Relaxed point defects in CoAl3Ti2 (P4/mmm)

Each is one defect in a periodic cell, named by the atoms that it adds and removes. Nearby atoms may have rearranged, and its site needn't be the most stable one. Unless it was free, the lattice is the bulk crystal's, which may come from another functional.

One Ti vacancy (Al54Co18Ti35, net moment 0.7 μB), relaxed in r2SCAN:
107
Lattice="0 8.5093 0 8.5093 8.5093 0 17.0186 17.0186 -21.6239" pbc="T T T"
Co 17.019 17.019 -21.619
Co 17.019 19.841 -21.589
Co 17.019 22.705 -21.589
Co 19.841 25.528 -21.589
Co 22.705 25.528 -21.589
Al 18.437 18.437 -20.2
Al 18.441 21.273 -20.228
Al 21.273 21.273 -20.236
Al 18.437 24.109 -20.2
Al 21.273 24.106 -20.228
Al 24.109 24.109 -20.2
Al 21.273 26.95 -20.228
Al 24.109 26.946 -20.2
Al 24.106 29.783 -20.228
Ti 17.019 19.855 -18.22
Ti 19.861 19.861 -18.233
Ti 17.019 22.691 -18.22
Ti 19.861 22.685 -18.233
Ti 22.685 22.685 -18.233
Ti 19.855 25.528 -18.22
Ti 22.691 25.528 -18.22
Ti 22.685 28.37 -18.233
Al 12.764 12.764 -16.21
Al 12.764 15.6 -16.216
Al 15.601 15.601 -16.234
Al 12.764 18.438 -16.216
Al 15.601 18.437 -16.234
Al 18.437 18.437 -16.234
Al 15.6 21.273 -16.216
Al 18.438 21.273 -16.216
Al 18.437 24.11 -16.234
Ti 11.357 11.357 -14.204
Ti 11.357 14.171 -14.204
Ti 14.171 14.171 -14.204
Ti 11.33 17.019 -14.244
Ti 14.198 17.019 -14.244
Ti 17.019 17.019 -14.198
Ti 17.019 19.839 -14.244
Ti 14.171 19.866 -14.204
Ti 17.019 22.707 -14.244
Al 9.928 9.928 -12.218
Al 9.924 12.764 -12.214
Al 12.764 12.764 -12.203
Al 9.928 15.6 -12.218
Al 12.764 15.604 -12.214
Al 15.6 15.6 -12.218
Al 12.764 18.434 -12.214
Al 15.6 18.437 -12.218
Al 15.604 21.273 -12.214
Co 11.342 11.342 -10.822
Co 11.342 14.186 -10.822
Co 14.186 14.186 -10.822
Co 11.351 17.019 -10.819
Co 14.177 17.019 -10.819
Co 17.019 17.019 -10.826
Co 14.186 19.851 -10.822
Co 17.019 19.86 -10.819
Co 17.019 22.687 -10.819
Al 9.926 9.926 -9.427
Al 9.933 12.764 -9.428
Al 12.764 12.764 -9.424
Al 9.926 15.602 -9.427
Al 12.764 15.595 -9.428
Al 15.602 15.602 -9.427
Al 12.764 18.442 -9.428
Al 15.602 18.435 -9.427
Al 15.595 21.273 -9.428
Ti 8.509 8.509 -7.429
Ti 8.509 11.347 -7.424
Ti 11.35 11.35 -7.423
Ti 8.509 14.181 -7.424
Ti 11.35 14.178 -7.423
Ti 14.178 14.178 -7.423
Ti 11.347 17.019 -7.424
Ti 14.181 17.019 -7.424
Ti 14.178 19.86 -7.423
Al 4.255 4.255 -5.402
Al 4.255 7.087 -5.404
Al 7.093 7.093 -5.405
Al 4.255 9.931 -5.404
Al 7.093 9.926 -5.405
Al 9.926 9.926 -5.405
Al 7.087 12.764 -5.404
Al 9.931 12.764 -5.404
Al 9.926 15.602 -5.405
Ti 2.835 2.835 -3.388
Ti 2.835 5.675 -3.388
Ti 5.675 5.675 -3.388
Ti 2.839 8.509 -3.383
Ti 5.67 8.509 -3.383
Ti 8.509 8.509 -3.39
Ti 5.675 11.344 -3.388
Ti 8.509 11.348 -3.383
Ti 8.509 14.179 -3.383
Al 1.418 1.418 -1.38
Al 1.409 4.255 -1.377
Al 4.255 4.255 -1.391
Al 1.418 7.091 -1.38
Al 4.255 7.101 -1.377
Al 7.091 7.091 -1.38
Al 4.255 9.918 -1.377
Al 7.091 9.927 -1.38
Al 7.101 12.764 -1.377
Co 2.838 2.838 -0.001
Co 2.838 5.671 -0.001
Co 5.671 5.671 -0.001
Co 5.671 11.347 -0.001

One Co vacancy (Al54Co17Ti36, net moment 2.2 μB), relaxed in r2SCAN:
107
Lattice="0 8.5093 0 8.5093 8.5093 0 17.0186 17.0186 -21.6239" pbc="T T T"
Al 18.398 18.398 -20.271
Al 18.398 24.148 -20.271
Al 24.148 24.148 -20.271
Al 24.148 26.907 -20.271
Al 18.446 21.273 -20.237
Al 21.273 21.273 -20.24
Al 21.273 24.101 -20.237
Al 21.273 26.955 -20.237
Al 24.101 29.783 -20.237
Ti 17.019 19.834 -18.292
Ti 17.019 22.712 -18.292
Ti 19.834 25.528 -18.292
Ti 22.712 25.528 -18.292
Ti 17.019 17.019 -18.163
Ti 19.86 19.86 -18.242
Ti 19.86 22.687 -18.242
Ti 22.687 22.687 -18.242
Ti 22.687 28.369 -18.242
Al 15.592 15.592 -16.238
Al 15.592 18.445 -16.238
Al 18.445 18.445 -16.238
Al 15.615 21.273 -16.24
Al 18.422 21.273 -16.24
Al 21.273 21.273 -16.231
Al 18.445 24.101 -16.238
Al 21.273 24.124 -16.24
Al 21.273 26.931 -16.24
Ti 11.342 11.342 -14.222
Ti 11.342 14.186 -14.222
Ti 14.186 14.186 -14.222
Ti 11.343 17.019 -14.195
Ti 14.184 17.019 -14.195
Ti 17.019 17.019 -14.232
Ti 14.186 19.851 -14.222
Ti 17.019 19.853 -14.195
Ti 17.019 22.694 -14.195
Al 9.929 9.929 -12.199
Al 9.925 12.764 -12.203
Al 12.764 12.764 -12.21
Al 9.929 15.599 -12.199
Al 12.764 15.603 -12.203
Al 15.599 15.599 -12.199
Al 12.764 18.434 -12.203
Al 15.599 18.438 -12.199
Al 15.603 21.273 -12.203
Co 8.509 8.509 -10.812
Co 8.509 11.344 -10.812
Co 11.353 11.353 -10.812
Co 8.509 14.184 -10.812
Co 11.353 14.175 -10.812
Co 14.175 14.175 -10.812
Co 11.344 17.019 -10.812
Co 14.184 17.019 -10.812
Co 14.175 19.862 -10.812
Al 9.929 9.929 -9.425
Al 9.925 12.764 -9.421
Al 12.764 12.764 -9.414
Al 9.929 15.599 -9.425
Al 12.764 15.603 -9.421
Al 15.599 15.599 -9.425
Al 12.764 18.434 -9.421
Al 15.599 18.438 -9.425
Al 15.603 21.273 -9.421
Ti 8.509 8.509 -7.392
Ti 8.509 11.343 -7.428
Ti 11.342 11.342 -7.402
Ti 8.509 14.184 -7.428
Ti 11.342 14.186 -7.402
Ti 14.186 14.186 -7.402
Ti 11.343 17.019 -7.428
Ti 14.184 17.019 -7.428
Ti 14.186 19.851 -7.402
Al 4.255 4.255 -5.393
Al 4.255 7.106 -5.383
Al 7.082 7.082 -5.386
Al 4.255 9.913 -5.383
Al 7.082 9.936 -5.386
Al 9.936 9.936 -5.386
Al 7.106 12.764 -5.383
Al 9.913 12.764 -5.383
Al 9.936 15.592 -5.386
Ti 8.509 8.509 -3.46
Ti 2.841 2.841 -3.382
Ti 2.841 5.668 -3.382
Ti 5.668 5.668 -3.382
Ti 5.668 11.35 -3.382
Ti 2.815 8.509 -3.332
Ti 5.694 8.509 -3.332
Ti 8.509 11.325 -3.332
Ti 8.509 14.203 -3.332
Al 1.379 1.379 -1.353
Al 1.427 4.255 -1.387
Al 4.255 4.255 -1.384
Al 1.379 7.13 -1.353
Al 4.255 7.082 -1.387
Al 7.13 7.13 -1.353
Al 4.255 9.937 -1.387
Al 7.13 9.889 -1.353
Al 7.082 12.764 -1.387
Co 2.815 2.815 0
Co 0 2.865 0
Co 0 5.644 0
Co 2.815 5.694 0
Co 5.694 5.694 0
Co 2.865 8.509 0
Co 5.644 8.509 0
Co 5.694 11.324 0

One Al vacancy (Al53Co18Ti36, net moment 1.5 μB), relaxed in r2SCAN:
107
Lattice="0 8.5093 0 8.5093 8.5093 0 17.0186 17.0186 -21.6239" pbc="T T T"
Co 17.051 17.051 -21.602
Co 17.008 19.843 -21.595
Co 17.052 22.678 -21.599
Co 19.858 22.722 -21.614
Co 19.842 25.518 -21.595
Co 22.677 25.562 -21.599
Co 22.722 28.368 -21.614
Al 18.508 21.169 -20.276
Al 21.258 21.259 -20.268
Al 21.169 27.018 -20.276
Al 18.444 24.13 -20.228
Al 21.289 24.11 -20.233
Al 24.113 24.114 -20.247
Al 24.13 26.954 -20.228
Al 24.11 29.799 -20.233
Co 18.46 18.461 -20.088
Ti 17.049 17.049 -18.281
Ti 17.031 19.866 -18.28
Ti 17.04 22.713 -18.26
Ti 19.852 22.658 -18.291
Ti 19.865 25.541 -18.28
Ti 22.713 25.55 -18.26
Ti 22.657 28.362 -18.291
Ti 19.838 19.838 -18.192
Ti 22.701 22.701 -18.245
Al 15.612 15.613 -16.239
Al 18.432 18.433 -16.235
Al 15.612 18.455 -16.24
Al 15.604 21.275 -16.243
Al 18.429 21.282 -16.232
Al 21.283 21.284 -16.233
Al 18.454 24.122 -16.24
Al 21.275 24.114 -16.243
Al 21.281 26.938 -16.232
Ti 11.35 11.351 -14.237
Ti 11.348 14.188 -14.208
Ti 14.189 14.189 -14.221
Ti 11.353 17.02 -14.213
Ti 14.192 17.029 -14.218
Ti 17.025 17.025 -14.213
Ti 14.187 19.858 -14.208
Ti 17.019 19.863 -14.213
Ti 17.028 22.702 -14.218
Al 9.935 9.936 -12.211
Al 9.934 12.771 -12.21
Al 12.77 12.771 -12.21
Al 9.934 15.606 -12.208
Al 12.772 15.606 -12.209
Al 15.606 15.607 -12.209
Al 12.771 18.444 -12.21
Al 15.605 18.444 -12.208
Al 15.606 21.282 -12.209
Co 8.518 8.519 -10.817
Co 8.518 11.352 -10.816
Co 11.351 11.351 -10.817
Co 8.518 14.189 -10.815
Co 11.35 14.189 -10.814
Co 14.188 14.189 -10.811
Co 11.351 17.028 -10.816
Co 14.188 17.028 -10.815
Co 14.188 19.86 -10.814
Al 9.935 9.936 -9.418
Al 9.935 12.767 -9.421
Al 12.771 12.772 -9.418
Al 9.933 15.611 -9.423
Al 12.773 15.607 -9.42
Al 15.606 15.607 -9.42
Al 12.767 18.445 -9.421
Al 15.611 18.443 -9.423
Al 15.606 21.283 -9.42
Ti 8.521 8.521 -7.415
Ti 8.517 11.349 -7.422
Ti 11.349 11.35 -7.389
Ti 8.517 14.191 -7.407
Ti 11.353 14.194 -7.421
Ti 14.189 14.19 -7.421
Ti 11.348 17.027 -7.422
Ti 14.19 17.027 -7.407
Ti 14.194 19.863 -7.421
Al 4.274 4.274 -5.392
Al 4.254 7.097 -5.383
Al 7.098 7.098 -5.387
Al 4.271 9.928 -5.395
Al 7.103 9.945 -5.385
Al 9.925 9.925 -5.401
Al 7.097 12.764 -5.383
Al 9.927 12.781 -5.395
Al 9.945 15.613 -5.385
Ti 2.836 2.837 -3.459
Ti 5.683 5.684 -3.355
Ti 5.682 8.518 -3.376
Ti 8.526 8.526 -3.363
Ti 8.517 14.192 -3.376
Ti 2.843 5.666 -3.334
Ti 2.835 8.548 -3.34
Ti 8.547 11.345 -3.34
Ti 5.665 11.353 -3.334
Al 1.457 4.232 -1.352
Al 1.416 7.101 -1.374
Al 4.263 7.11 -1.374
Al 7.104 7.105 -1.362
Al 7.101 9.926 -1.374
Al 4.232 9.967 -1.352
Al 7.109 12.773 -1.374
Al 1.478 1.479 -1.294
Al 4.22 4.221 -1.347
Co 5.664 5.665 -0.009
